Relaxed structures from a DFT study of the CsCl-type RuAl(110) / MnP-type NiSi(010) junction

They can include metastable forms and reference structures, such as a clean host or a free molecule. Learned potentials proposed many of the starting structures, and made any amorphous part.

The stack (45 Al, 57 Ni, 45 Ru and 57 Si atoms), relaxed in r2SCAN under constraints:
204
Lattice="10.0577 0 0 -4.804 11.294 0 0 0 34" pbc="T T F"
Ru 3.644 0.627 6.5
Al 8.673 0.627 6.5
Ru 0.876 1.882 6.5
Al 5.904 1.882 6.5
Al 3.136 3.137 6.5
Ru 8.165 3.137 6.5
Al 0.367 4.392 6.5
Ru 5.396 4.392 6.5
Al -2.402 5.647 6.5
Ru 2.627 5.647 6.5
Ru -0.142 6.902 6.5
Al 4.887 6.902 6.5
Ru -2.911 8.157 6.5
Al 2.118 8.157 6.5
Al -0.651 9.412 6.5
Ru 4.378 9.412 6.5
Al -3.42 10.667 6.5
Ru 1.609 10.667 6.5
Ru 0 0 8.604
Al 5.029 0 8.604
Al 2.26 1.255 8.604
Ru 7.289 1.255 8.604
Al -0.509 2.51 8.604
Ru 4.52 2.51 8.604
Ru 1.751 3.765 8.604
Al 6.78 3.765 8.604
Ru -1.018 5.02 8.604
Al 4.011 5.02 8.604
Al 1.242 6.274 8.604
Ru 6.271 6.274 8.604
Al -1.526 7.529 8.604
Ru 3.502 7.529 8.604
Ru 0.734 8.784 8.604
Al 5.763 8.784 8.604
Ru -2.035 10.039 8.604
Al 2.994 10.039 8.604
Ru 3.642 0.631 10.687
Al 8.675 0.624 10.688
Ru 0.866 1.887 10.694
Al 5.899 1.885 10.691
Al 3.119 3.142 10.701
Ru 8.164 3.138 10.696
Al 0.363 4.394 10.709
Ru 5.389 4.391 10.7
Al -2.396 5.64 10.702
Ru 2.627 5.644 10.706
Ru -0.144 6.897 10.703
Al 4.902 6.895 10.687
Ru -2.901 8.151 10.701
Al 2.118 8.154 10.686
Al -0.655 9.411 10.691
Ru 4.387 9.406 10.693
Al -3.416 10.665 10.69
Ru 1.608 10.666 10.684
Ru 7.276 1.233 12.783
Al 2.241 1.26 12.784
Al -0.543 2.504 12.808
Ru 4.49 2.509 12.792
Al 6.773 3.748 12.792
Ru 1.715 3.764 12.841
Al 4.002 5.012 12.827
Al 1.243 6.274 12.809
Ru 6.3 6.256 12.81
Al -1.5 7.528 12.828
Ru 3.532 7.527 12.771
Ru 0.738 8.795 12.788
Al 5.802 8.773 12.809
Ru -2.031 10.049 12.805
Al 3.004 10.038 12.779
Ru -4.798 11.285 12.791
Al 0.213 11.293 12.781
Ru -1.02 5.009 12.854
Al 4.935 6.902 14.74
Al 2.199 8.22 14.731
Al 8.66 0.565 14.795
Al 5.844 1.83 14.762
Al 3.072 3.176 14.806
Al -0.658 9.438 14.832
Al -3.415 10.655 14.835
Al 0.317 4.376 14.888
Al 7.674 5.598 14.855
Ru 3.591 0.654 15.029
Ru 5.406 4.338 15.045
Ru 4.439 9.424 15.026
Ru 1.571 10.673 15.031
Ru 0.798 1.84 15.072
Ru 8.076 3.029 15.07
Ru 2.609 5.681 15.079
Ru -0.033 6.965 15.075
Ru -2.806 8.168 15.076
Si 2.228 1.345 16.833
Si 4.162 5.209 16.839
Ni 6.212 6.395 16.808
Ni 3.866 7.481 16.791
Si 4.948 0.128 16.898
Ni 7.328 0.992 16.893
Si -0.662 2.346 16.883
Ni 4.212 2.675 16.88
Si 6.433 3.148 16.917
Si -1.493 6.934 16.92
Si 1.664 6.995 16.877
Si 5.9 8.766 16.913
Ni 0.662 9.058 16.942
Si 2.934 9.879 16.852
Ni -2.173 10.203 17.046
Ni 5.207 11.095 17.109
Ni 0.278 5.319 17.21
Ni 7.977 4.643 17.304
Ni -2.327 8.13 18.713
Si -0.613 9.688 18.747
Si 1.673 0.084 18.818
Ni 7.724 2.471 18.836
Ni 0.111 7.464 18.797
Ni 2.6 8.156 18.798
Si 4.404 9.637 18.846
Ni 0.1 1.731 18.934
Ni 5.181 1.676 18.854
Ni 2.58 2.321 18.883
Si 4.18 3.915 18.865
Si -0.549 3.995 18.861
Si 6.847 5.875 18.881
Ni 5.236 7.497 18.891
Si 6.874 0.259 18.957
Si 1.695 5.779 18.958
Si 6.106 3.041 20.446
Si 3.615 6.818 20.401
Si -1.408 6.853 20.449
Si 3.556 1.108 20.475
Si 8.585 1.162 20.538
Si 1.086 3.025 20.516
Ni 2.735 4.574 20.536
Ni 7.803 4.578 20.488
Ni 5.268 5.235 20.481
Si 1.149 8.669 20.486
Si 6.229 8.685 20.504
Ni -2.147 10.209 20.508
Ni 0.38 10.877 20.5
Ni 2.864 10.204 20.55
Ni 5.401 10.889 20.553
Ni 0.215 5.275 20.655
Si 1.747 0.207 22.189
Si 6.748 0.213 22.197
Ni 0.102 1.751 22.192
Ni 5.121 1.763 22.172
Ni 2.639 2.413 22.178
Ni 7.636 2.429 22.194
Si -0.744 3.94 22.221
Si 4.323 3.968 22.178
Si 6.867 5.848 22.166
Si 1.858 5.89 22.205
Ni 0.192 7.42 22.196
Ni 5.222 7.394 22.169
Ni -2.3 8.068 22.186
Ni 2.734 8.068 22.17
Si -0.612 9.617 22.184
Si 4.428 9.597 22.194
Si 3.537 1.139 23.861
Si 8.566 1.139 23.861
Si 1.069 3.025 23.861
Si 6.098 3.025 23.861
Ni 2.746 4.569 23.861
Ni 7.775 4.569 23.861
Ni 0.249 5.239 23.861
Ni 5.278 5.239 23.861
Si -1.379 6.786 23.861
Si 3.65 6.786 23.861
Si 1.181 8.672 23.861
Si 6.21 8.672 23.861
Ni -2.17 10.215 23.861
Ni 2.859 10.215 23.861
Ni 0.361 10.886 23.861
Ni 5.39 10.886 23.861
Si 1.724 0.205 25.539
Si 6.753 0.205 25.539
Ni 0.097 1.752 25.539
Ni 5.126 1.752 25.539
Ni 2.628 2.423 25.539
Ni 7.657 2.423 25.539
Si -0.723 3.966 25.539
Si 4.306 3.966 25.539
Si 1.837 5.852 25.539
Si 6.866 5.852 25.539
Ni 0.209 7.399 25.539
Ni 5.238 7.399 25.539
Ni -2.288 8.07 25.539
Ni 2.74 8.07 25.539
Si -0.611 9.613 25.539
Si 4.418 9.613 25.539
Si 3.537 1.139 27.217
Si 8.566 1.139 27.217
Si 1.069 3.025 27.217
Si 6.098 3.025 27.217
Ni 2.746 4.569 27.217
Ni 7.775 4.569 27.217
Ni 0.249 5.239 27.217
Ni 5.278 5.239 27.217
Si -1.379 6.786 27.217
Si 3.65 6.786 27.217
Si 1.181 8.672 27.217
Si 6.21 8.672 27.217
Ni -2.17 10.215 27.217
Ni 2.859 10.215 27.217
Ni 0.361 10.886 27.217
Ni 5.39 10.886 27.217

The stack (45 Al, 58 Ni, 45 Ru and 58 Si atoms), relaxed in r2SCAN under constraints:
206
Lattice="10.0577 0 0 -4.804 11.294 0 0 0 34" pbc="T T F"
Ru 3.644 0.627 6.5
Al 8.673 0.627 6.5
Ru 0.876 1.882 6.5
Al 5.904 1.882 6.5
Al 3.136 3.137 6.5
Ru 8.165 3.137 6.5
Al 0.367 4.392 6.5
Ru 5.396 4.392 6.5
Al -2.402 5.647 6.5
Ru 2.627 5.647 6.5
Ru -0.142 6.902 6.5
Al 4.887 6.902 6.5
Ru -2.911 8.157 6.5
Al 2.118 8.157 6.5
Al -0.651 9.412 6.5
Ru 4.378 9.412 6.5
Al -3.42 10.667 6.5
Ru 1.609 10.667 6.5
Ru 0 0 8.604
Al 5.029 0 8.604
Al 2.26 1.255 8.604
Ru 7.289 1.255 8.604
Al -0.509 2.51 8.604
Ru 4.52 2.51 8.604
Ru 1.751 3.765 8.604
Al 6.78 3.765 8.604
Ru -1.018 5.02 8.604
Al 4.011 5.02 8.604
Al 1.242 6.274 8.604
Ru 6.271 6.274 8.604
Al -1.526 7.529 8.604
Ru 3.502 7.529 8.604
Ru 0.734 8.784 8.604
Al 5.763 8.784 8.604
Ru -2.035 10.039 8.604
Al 2.994 10.039 8.604
Ru 3.64 0.627 10.69
Al 8.675 0.627 10.693
Ru 0.874 1.881 10.702
Al 5.893 1.885 10.686
Al 3.132 3.137 10.696
Ru 8.163 3.136 10.699
Al 0.376 4.384 10.696
Ru 5.396 4.391 10.695
Al -2.399 5.648 10.679
Ru 2.624 5.645 10.703
Ru -0.136 6.897 10.7
Al 4.877 6.905 10.695
Ru -2.909 8.161 10.691
Al 2.116 8.156 10.704
Al -0.643 9.407 10.699
Ru 4.378 9.413 10.695
Al -3.42 10.667 10.693
Ru 1.609 10.665 10.691
Al 2.245 1.255 12.802
Ru 7.261 1.258 12.786
Al -0.51 2.504 12.802
Ru 4.507 2.507 12.815
Ru 1.762 3.747 12.842
Al 6.797 3.76 12.809
Ru -1.011 5.017 12.79
Al 4.01 5.027 12.784
Al 1.259 6.28 12.807
Ru 6.283 6.278 12.772
Al -1.513 7.532 12.792
Ru 3.498 7.543 12.826
Ru 0.732 8.782 12.834
Al 5.76 8.788 12.794
Ru -2.029 10.046 12.804
Al 2.98 10.028 12.79
Ru -4.801 11.286 12.817
Al 0.22 11.286 12.779
Al 8.588 0.581 14.688
Al 0.366 4.427 14.734
Al 5.887 1.915 14.791
Al -2.364 5.647 14.758
Al 4.92 6.947 14.775
Al -0.68 9.397 14.835
Al -3.403 10.62 14.798
Al 3.161 3.157 14.861
Al 2.105 8.157 14.869
Ru 3.63 0.623 15.05
Ru 5.41 4.418 14.979
Ru -2.896 8.153 15.001
Ru 8.217 3.091 15.111
Ru 2.685 5.664 15.08
Ru -0.108 6.91 15.098
Ru 4.329 9.451 15.121
Ru 1.545 10.662 15.077
Ru 0.851 1.834 15.207
Si 6.816 3.95 16.809
Si 4.274 5.428 16.835
Ni 6.457 6.222 16.761
Si 5.666 8.568 16.839
Si 4.969 0.011 16.864
Si 2.492 1.367 16.924
Ni 6.942 1.369 16.91
Si 1.218 5.951 16.894
Si -1.553 7.463 16.923
Si 9.193 1.292 16.952
Si 0.329 3.366 17.038
Ni -1.101 5.132 16.956
Ni 3.461 7.648 16.968
Si 2.766 9.977 16.983
Ni 4.731 2.709 17.062
Ni 0.405 8.907 17.098
Ni -2.119 9.716 17.133
Ni -4.24 10.943 17.086
Ni 2.503 3.88 17.285
Ni 8.478 2.949 18.262
Ni 2.632 6.073 18.813
Ni 5.111 6.685 18.806
Ni 0.173 6.832 18.763
Si 1.96 8.293 18.752
Ni 4.966 0.947 18.939
Si 6.379 2.606 18.875
Si 4.165 4.305 18.941
Ni -2.409 6.214 18.941
Si -3.182 8.347 18.897
Si -0.647 10.058 18.868
Si 4.499 10.242 18.886
Ni 7.566 0.34 19.011
Ni 2.485 0.378 18.96
Si 1.783 2.6 19.048
Ni 0.028 1.139 19.106
Si -0.744 4.794 19.207
Ni 7.659 3.9 20.546
Si 1.139 5.55 20.526
Si 6.028 5.466 20.483
Si 3.636 7.312 20.503
Ni 0.318 8.851 20.547
Si 3.49 1.63 20.615
Si 8.484 1.709 20.586
Ni 0.157 3.257 20.637
Si -1.381 7.362 20.576
Ni 5.303 8.875 20.554
Ni 2.829 9.514 20.564
Ni -2.208 9.556 20.619
Si 1.169 11.044 20.563
Si -3.853 11.066 20.64
Ni 5.146 3.208 20.671
Ni 2.689 3.904 20.677
Ni -2.405 6.064 22.236
Ni 5.167 6.726 22.235
Ni 2.535 0.384 22.295
Ni 7.55 0.399 22.255
Ni 0.016 1.078 22.261
Ni 5.062 1.056 22.268
Si 1.709 2.596 22.291
Si 6.756 2.616 22.262
Si -0.776 4.531 22.272
Si 4.284 4.55 22.301
Ni 2.642 6.078 22.252
Ni 0.151 6.737 22.256
Si -3.21 8.268 22.254
Si 1.84 8.278 22.251
Si -0.611 10.135 22.253
Si 4.381 10.135 22.257
Si 3.505 1.679 23.938
Si 8.533 1.679 23.938
Ni 0.153 3.222 23.938
Ni 5.182 3.222 23.938
Ni 2.685 3.892 23.938
Ni 7.714 3.892 23.938
Si 1.057 5.44 23.938
Si 6.086 5.44 23.938
Si -1.412 7.326 23.938
Si 3.617 7.326 23.938
Ni 0.266 8.869 23.938
Ni 5.295 8.869 23.938
Ni -2.232 9.539 23.938
Ni 2.797 9.539 23.938
Si -3.86 11.087 23.938
Si 1.169 11.087 23.938
Ni 2.533 0.406 25.616
Ni 7.561 0.406 25.616
Ni 0.035 1.076 25.616
Ni 5.064 1.076 25.616
Si 1.713 2.619 25.616
Si 6.741 2.619 25.616
Si -0.756 4.505 25.616
Si 4.273 4.505 25.616
Ni -2.384 6.053 25.616
Ni 2.645 6.053 25.616
Ni 0.147 6.723 25.616
Ni 5.176 6.723 25.616
Si -3.204 8.266 25.616
Si 1.825 8.266 25.616
Si -0.644 10.152 25.616
Si 4.385 10.152 25.616
Si 3.505 1.679 27.294
Si 8.533 1.679 27.294
Ni 0.153 3.222 27.294
Ni 5.182 3.222 27.294
Ni 2.685 3.892 27.294
Ni 7.714 3.892 27.294
Si 1.057 5.44 27.294
Si 6.086 5.44 27.294
Si -1.412 7.326 27.294
Si 3.617 7.326 27.294
Ni 0.266 8.869 27.294
Ni 5.295 8.869 27.294
Ni -2.232 9.539 27.294
Ni 2.797 9.539 27.294
Si -3.86 11.087 27.294
Si 1.169 11.087 27.294

The stack (45 Al, 59 Ni, 45 Ru and 59 Si atoms), relaxed in r2SCAN under constraints:
208
Lattice="10.0577 0 0 -4.804 11.294 0 0 0 34" pbc="T T F"
Ru 3.644 0.627 6.5
Al 8.673 0.627 6.5
Ru 0.876 1.882 6.5
Al 5.904 1.882 6.5
Al 3.136 3.137 6.5
Ru 8.165 3.137 6.5
Al 0.367 4.392 6.5
Ru 5.396 4.392 6.5
Al -2.402 5.647 6.5
Ru 2.627 5.647 6.5
Ru -0.142 6.902 6.5
Al 4.887 6.902 6.5
Ru -2.911 8.157 6.5
Al 2.118 8.157 6.5
Al -0.651 9.412 6.5
Ru 4.378 9.412 6.5
Al -3.42 10.667 6.5
Ru 1.609 10.667 6.5
Ru 0 0 8.604
Al 5.029 0 8.604
Al 2.26 1.255 8.604
Ru 7.289 1.255 8.604
Al -0.509 2.51 8.604
Ru 4.52 2.51 8.604
Ru 1.751 3.765 8.604
Al 6.78 3.765 8.604
Ru -1.018 5.02 8.604
Al 4.011 5.02 8.604
Al 1.242 6.274 8.604
Ru 6.271 6.274 8.604
Al -1.526 7.529 8.604
Ru 3.502 7.529 8.604
Ru 0.734 8.784 8.604
Al 5.763 8.784 8.604
Ru -2.035 10.039 8.604
Al 2.994 10.039 8.604
Ru 3.652 0.621 10.701
Al 8.672 0.629 10.706
Ru 0.879 1.877 10.683
Al 5.9 1.887 10.705
Al 3.165 3.124 10.675
Ru 8.154 3.136 10.692
Al 0.353 4.394 10.68
Ru 5.399 4.398 10.709
Ru 2.633 5.642 10.686
Al 7.647 5.651 10.694
Ru -0.147 6.904 10.692
Al 4.888 6.906 10.694
Ru -2.915 8.156 10.702
Al 2.118 8.16 10.688
Al -0.656 9.412 10.703
Ru 4.379 9.417 10.697
Al -3.414 10.662 10.709
Ru 1.61 10.673 10.702
Ru 1.783 3.729 12.739
Al 1.261 6.265 12.747
Ru 0.002 0.006 12.826
Al 5.029 0 12.81
Al 2.28 1.223 12.784
Ru 7.285 1.288 12.842
Al -0.525 2.505 12.766
Ru 4.53 2.512 12.847
Al 6.756 3.778 12.814
Ru -1.045 5.014 12.803
Al 4.026 5.02 12.797
Ru 6.251 6.292 12.843
Al -1.537 7.54 12.794
Ru 3.504 7.546 12.803
Ru 0.741 8.777 12.808
Al 5.775 8.803 12.814
Ru -2.027 10.029 12.843
Al 3.001 10.061 12.8
Al 0.444 4.335 14.624
Al 8.649 0.65 14.823
Al 3.103 3.089 14.79
Al 7.58 5.7 14.778
Al 4.845 6.981 14.792
Al 2.147 8.194 14.799
Al -0.606 9.396 14.824
Al 5.885 1.872 14.863
Al -3.391 10.684 14.86
Ru 0.852 1.86 15.008
Ru 2.638 5.622 15.002
Ru -0.111 6.799 14.987
Ru 1.628 10.687 15.046
Ru 3.624 0.589 15.111
Ru 4.428 9.45 15.105
Ru 8.122 3.254 15.182
Ru -2.885 8.184 15.175
Ru 5.324 4.444 15.277
Si -0.858 4.887 16.749
Si -0.475 2.398 16.81
Ni 1.369 3.932 16.831
Si 1.43 6.479 16.753
Si -1.218 7.582 16.797
Si 2.219 1.364 16.89
Ni 0.807 8.823 16.865
Si 2.995 10.053 16.894
Si 0.275 11.275 16.94
Ni 9.8 0.123 17.05
Ni 4.415 2.338 16.952
Si 6.569 3.354 17.026
Si 3.551 4.494 16.958
Ni 3.438 7.63 16.958
Si 5.897 9.242 16.986
Ni -1.722 9.881 17.045
Ni 7.361 1.162 17.054
Si 5.344 6.123 17.171
Ni -3.086 7.489 17.963
Ni -0.153 3.614 18.722
Ni -1.215 5.897 18.695
Ni 5.129 3.967 18.777
Ni 3.544 5.864 18.763
Ni 1.316 7.41 18.767
Si 1.61 0.229 18.894
Si 8.936 1.519 18.897
Si 6.687 0.183 19.032
Si 1.252 5.275 18.979
Ni 2.695 9.331 19.045
Ni 0.113 10.074 19.035
Si 4.202 1.866 19.118
Ni 2.605 3.489 19.079
Si 4.426 7.862 19.062
Ni 5.171 9.981 19.122
Ni 7.503 3.464 19.182
Si 6.631 5.603 19.21
Si -0.825 8.035 19.172
Ni -2.493 9.427 19.345
Ni 0.064 0.748 20.717
Ni 2.58 1.456 20.723
Si 0.902 2.951 20.667
Si 5.93 2.965 20.74
Si -1.293 4.692 20.652
Si 3.595 4.779 20.741
Ni -2.364 7.081 20.705
Si 1.125 8.705 20.746
Ni 5.132 0.742 20.786
Ni 7.612 1.407 20.816
Ni 0.171 6.476 20.792
Ni 5.201 6.458 20.821
Ni 2.762 7.112 20.82
Si 6.044 8.649 20.814
Si 3.613 10.51 20.765
Si -1.375 10.595 20.803
Si 1.602 0.204 22.422
Si -0.83 2.036 22.415
Si 4.165 2.049 22.433
Ni 2.526 3.591 22.408
Ni 7.587 3.599 22.364
Ni 0.06 4.256 22.433
Ni 5.073 4.259 22.445
Si 1.735 5.805 22.387
Si 6.781 5.797 22.397
Si -0.752 7.714 22.424
Ni -2.374 9.271 22.421
Si 6.66 0.157 22.466
Si 4.281 7.729 22.472
Ni 2.647 9.253 22.456
Ni 0.166 9.937 22.451
Ni 5.179 9.943 22.472
Ni 0.058 0.768 24.108
Ni 5.087 0.768 24.108
Ni 2.589 1.438 24.108
Ni 7.618 1.438 24.108
Si 0.961 2.986 24.108
Si 5.99 2.986 24.108
Si -1.507 4.872 24.108
Si 3.521 4.872 24.108
Ni 0.17 6.415 24.108
Ni 5.199 6.415 24.108
Ni -2.327 7.085 24.108
Ni 2.701 7.085 24.108
Si 1.074 8.633 24.108
Si 6.103 8.633 24.108
Si -1.395 10.519 24.108
Si 3.634 10.519 24.108
Si 1.617 0.165 25.786
Si 6.646 0.165 25.786
Si -0.852 2.051 25.786
Si 4.177 2.051 25.786
Ni 2.549 3.599 25.786
Ni 7.578 3.599 25.786
Ni 0.052 4.269 25.786
Ni 5.081 4.269 25.786
Si 1.729 5.812 25.786
Si 6.758 5.812 25.786
Si -0.739 7.698 25.786
Si 4.29 7.698 25.786
Ni -2.367 9.246 25.786
Ni 2.662 9.246 25.786
Ni 0.164 9.916 25.786
Ni 5.193 9.916 25.786
Ni 0.058 0.768 27.464
Ni 5.087 0.768 27.464
Ni 2.589 1.438 27.464
Ni 7.618 1.438 27.464
Si 0.961 2.986 27.464
Si 5.99 2.986 27.464
Si -1.507 4.872 27.464
Si 3.521 4.872 27.464
Ni 0.17 6.415 27.464
Ni 5.199 6.415 27.464
Ni -2.327 7.085 27.464
Ni 2.701 7.085 27.464
Si 1.074 8.633 27.464
Si 6.103 8.633 27.464
Si -1.395 10.519 27.464
Si 3.634 10.519 27.464

The stack (45 Al, 56 Ni, 45 Ru and 56 Si atoms), relaxed in r2SCAN under constraints:
202
Lattice="10.0577 0 0 -4.804 11.294 0 0 0 34" pbc="T T F"
Ru 3.644 0.627 6.5
Al 8.673 0.627 6.5
Ru 0.876 1.882 6.5
Al 5.904 1.882 6.5
Al 3.136 3.137 6.5
Ru 8.165 3.137 6.5
Al 0.367 4.392 6.5
Ru 5.396 4.392 6.5
Al -2.402 5.647 6.5
Ru 2.627 5.647 6.5
Ru -0.142 6.902 6.5
Al 4.887 6.902 6.5
Ru -2.911 8.157 6.5
Al 2.118 8.157 6.5
Al -0.651 9.412 6.5
Ru 4.378 9.412 6.5
Al -3.42 10.667 6.5
Ru 1.609 10.667 6.5
Ru 0 0 8.604
Al 5.029 0 8.604
Al 2.26 1.255 8.604
Ru 7.289 1.255 8.604
Al -0.509 2.51 8.604
Ru 4.52 2.51 8.604
Ru 1.751 3.765 8.604
Al 6.78 3.765 8.604
Ru -1.018 5.02 8.604
Al 4.011 5.02 8.604
Al 1.242 6.274 8.604
Ru 6.271 6.274 8.604
Al -1.526 7.529 8.604
Ru 3.502 7.529 8.604
Ru 0.734 8.784 8.604
Al 5.763 8.784 8.604
Ru -2.035 10.039 8.604
Al 2.994 10.039 8.604
Ru 3.652 0.629 10.697
Al 8.676 0.632 10.71
Ru 0.884 1.882 10.696
Al 5.918 1.878 10.713
Al 3.145 3.133 10.701
Ru 8.171 3.135 10.693
Al 0.372 4.388 10.695
Ru 5.401 4.385 10.689
Al -2.397 5.647 10.685
Ru 2.623 5.644 10.689
Ru -0.14 6.903 10.688
Al 4.875 6.905 10.69
Ru -2.912 8.166 10.693
Al 2.111 8.16 10.697
Al -0.641 9.411 10.707
Ru 4.382 9.415 10.686
Al -3.419 10.674 10.705
Ru 1.608 10.67 10.689
Ru 0.018 0.024 12.825
Al 5.046 0 12.803
Al 2.292 1.251 12.822
Ru 7.312 1.26 12.845
Al -0.502 2.504 12.81
Ru 4.543 2.502 12.824
Ru 1.76 3.744 12.807
Al 6.795 3.755 12.793
Ru -1.011 5.011 12.792
Al 4.009 5.016 12.769
Al 1.233 6.269 12.788
Ru 6.263 6.273 12.762
Al -1.523 7.53 12.774
Ru 3.469 7.529 12.808
Ru 0.739 8.771 12.837
Al 5.74 8.8 12.79
Al 2.999 10.049 12.75
Ru -2.022 10.057 12.813
Al 3.179 3.121 14.827
Al 0.373 4.352 14.821
Al 7.644 5.655 14.769
Al 4.857 6.952 14.77
Al -0.683 9.407 14.826
Al -3.388 10.657 14.829
Al 8.678 0.636 14.934
Al 5.959 1.886 14.886
Ru -2.92 8.144 14.936
Ru 4.305 9.462 14.944
Ru 1.624 10.632 14.95
Ru 5.41 4.407 14.978
Ru 2.624 5.615 15.004
Ru -0.155 6.88 15.027
Al 2.119 8.13 14.962
Ru 0.933 1.875 15.085
Ru 8.197 3.138 15.09
Ru 3.754 0.62 15.153
Si 5.551 8.784 16.699
Si 4.118 5.295 16.771
Si 1.144 5.981 16.786
Ni 6.207 6.399 16.763
Si 2.413 1.314 16.887
Si -0.428 2.52 16.928
Si 6.806 4.003 16.853
Ni -1.068 5.016 16.86
Si -1.677 7.358 16.852
Ni -4.599 11.146 16.901
Si 0.609 11.143 16.941
Ni 4.511 2.809 17.008
Ni 2.017 3.731 17.026
Ni 0.126 8.791 17.073
Ni -2.372 9.681 17.064
Ni 2.585 9.684 17.119
Ni -0.116 6.608 18.647
Si 1.695 8.126 18.574
Si 4.157 10.197 18.623
Ni 7.142 0.365 18.723
Si 6.328 2.533 18.704
Si 6.506 8.001 18.714
Si -0.914 10.053 18.741
Ni 4.678 0.961 18.788
Si 3.789 4.111 18.782
Ni 2.301 5.847 18.753
Ni 7.388 5.866 18.824
Ni 4.759 6.431 18.755
Ni 2.159 0.284 18.85
Ni -0.375 1.113 18.881
Si 1.371 2.507 18.855
Si -1.027 4.37 18.946
Si 3.306 7.178 20.349
Ni 4.975 8.749 20.346
Ni 2.505 9.387 20.325
Si 8.118 1.566 20.402
Si 5.734 5.263 20.376
Si 0.748 5.355 20.42
Si -1.685 7.199 20.371
Ni -0.003 8.721 20.359
Ni -2.552 9.387 20.358
Si -4.231 10.927 20.395
Si 0.878 10.954 20.38
Si 3.157 1.539 20.455
Ni -0.179 3.088 20.546
Ni 4.852 3.062 20.467
Ni 2.344 3.756 20.535
Ni 7.377 3.759 20.462
Si -0.967 9.975 22.049
Ni 2.196 0.235 22.087
Ni 7.227 0.255 22.092
Ni -0.317 0.917 22.078
Ni 4.733 0.906 22.084
Si 1.391 2.429 22.139
Si 6.415 2.458 22.111
Si -1.089 4.422 22.13
Si 3.965 4.397 22.118
Ni 2.324 5.941 22.078
Ni 7.333 5.942 22.067
Ni -0.174 6.616 22.104
Ni 4.853 6.588 22.061
Si 1.526 8.158 22.051
Si 6.529 8.151 22.053
Si 4.046 9.984 22.061
Si 3.181 1.539 23.761
Si 8.21 1.539 23.761
Ni -0.17 3.082 23.761
Ni 4.859 3.082 23.761
Ni 2.361 3.752 23.761
Ni 7.39 3.752 23.761
Si 0.733 5.3 23.761
Si 5.762 5.3 23.761
Si -1.735 7.186 23.761
Si 3.293 7.186 23.761
Ni -0.058 8.729 23.761
Ni 4.971 8.729 23.761
Ni -2.555 9.399 23.761
Ni 2.473 9.399 23.761
Si -4.183 10.947 23.761
Si 0.846 10.947 23.761
Ni 2.209 0.266 25.439
Ni 7.238 0.266 25.439
Ni -0.289 0.936 25.439
Ni 4.74 0.936 25.439
Si 1.389 2.479 25.439
Si 6.418 2.479 25.439
Si -1.08 4.365 25.439
Si 3.949 4.365 25.439
Ni 2.321 5.913 25.439
Ni 7.35 5.913 25.439
Ni -0.176 6.583 25.439
Ni 4.853 6.583 25.439
Si 1.501 8.126 25.439
Si 6.53 8.126 25.439
Si -0.967 10.012 25.439
Si 4.062 10.012 25.439
Si 3.181 1.539 27.117
Si 8.21 1.539 27.117
Ni -0.17 3.082 27.117
Ni 4.859 3.082 27.117
Ni 2.361 3.752 27.117
Ni 7.39 3.752 27.117
Si 0.733 5.3 27.117
Si 5.762 5.3 27.117
Si -1.735 7.186 27.117
Si 3.293 7.186 27.117
Ni -0.058 8.729 27.117
Ni 4.971 8.729 27.117
Ni -2.555 9.399 27.117
Ni 2.473 9.399 27.117
Si -4.183 10.947 27.117
Si 0.846 10.947 27.117

One of the parted halves (45 Al and 45 Ru atoms), relaxed in r2SCAN with the first 36 atoms held:
90
Lattice="10.0577 0 0 -4.804 11.294 0 0 0 34" pbc="T T F"
Ru 3.644 0.627 6.5
Al 8.673 0.627 6.5
Ru 0.876 1.882 6.5
Al 5.904 1.882 6.5
Al 3.136 3.137 6.5
Ru 8.165 3.137 6.5
Al 0.367 4.392 6.5
Ru 5.396 4.392 6.5
Al -2.402 5.647 6.5
Ru 2.627 5.647 6.5
Ru -0.142 6.902 6.5
Al 4.887 6.902 6.5
Ru -2.911 8.157 6.5
Al 2.118 8.157 6.5
Al -0.651 9.412 6.5
Ru 4.378 9.412 6.5
Al -3.42 10.667 6.5
Ru 1.609 10.667 6.5
Ru 0 0 8.604
Al 5.029 0 8.604
Al 2.26 1.255 8.604
Ru 7.289 1.255 8.604
Al -0.509 2.51 8.604
Ru 4.52 2.51 8.604
Ru 1.751 3.765 8.604
Al 6.78 3.765 8.604
Ru -1.018 5.02 8.604
Al 4.011 5.02 8.604
Al 1.242 6.274 8.604
Ru 6.271 6.274 8.604
Al -1.526 7.529 8.604
Ru 3.502 7.529 8.604
Ru 0.734 8.784 8.604
Al 5.763 8.784 8.604
Ru -2.035 10.039 8.604
Al 2.994 10.039 8.604
Ru 3.644 0.628 10.701
Al 8.673 0.628 10.686
Ru 0.876 1.883 10.701
Al 5.905 1.883 10.686
Al 3.136 3.138 10.686
Ru 8.165 3.138 10.701
Al 0.367 4.393 10.686
Ru 5.396 4.393 10.701
Al -2.402 5.647 10.686
Ru 2.627 5.647 10.701
Ru -0.142 6.902 10.701
Al 4.887 6.902 10.686
Ru -2.911 8.157 10.701
Al 2.118 8.157 10.686
Al -0.651 9.412 10.686
Ru 4.378 9.412 10.701
Al -3.42 10.667 10.686
Ru 1.609 10.667 10.701
Ru 0 0.001 12.769
Al 5.029 0.001 12.809
Al 2.26 1.256 12.809
Ru 7.289 1.256 12.769
Al -0.509 2.511 12.809
Ru 4.52 2.511 12.769
Ru 1.751 3.765 12.769
Al 6.78 3.765 12.809
Ru -1.017 5.02 12.769
Al 4.011 5.02 12.809
Al 1.243 6.275 12.809
Ru 6.272 6.275 12.769
Al -1.526 7.53 12.809
Ru 3.503 7.53 12.769
Ru 0.733 8.785 12.769
Al 5.762 8.785 12.809
Ru -2.035 10.04 12.769
Al 2.994 10.04 12.809
Al 8.674 0.628 14.847
Al 5.905 1.884 14.847
Al 3.136 3.139 14.847
Al 0.367 4.394 14.847
Al -2.402 5.647 14.847
Al 4.887 6.903 14.847
Al 2.118 8.158 14.847
Al -0.65 9.413 14.847
Al -3.419 10.667 14.847
Ru 3.644 0.629 14.89
Ru 0.876 1.883 14.89
Ru 8.165 3.137 14.89
Ru 5.396 4.393 14.89
Ru 2.627 5.649 14.89
Ru -0.142 6.903 14.89
Ru -2.91 8.157 14.89
Ru 4.379 9.412 14.89
Ru 1.609 10.668 14.89
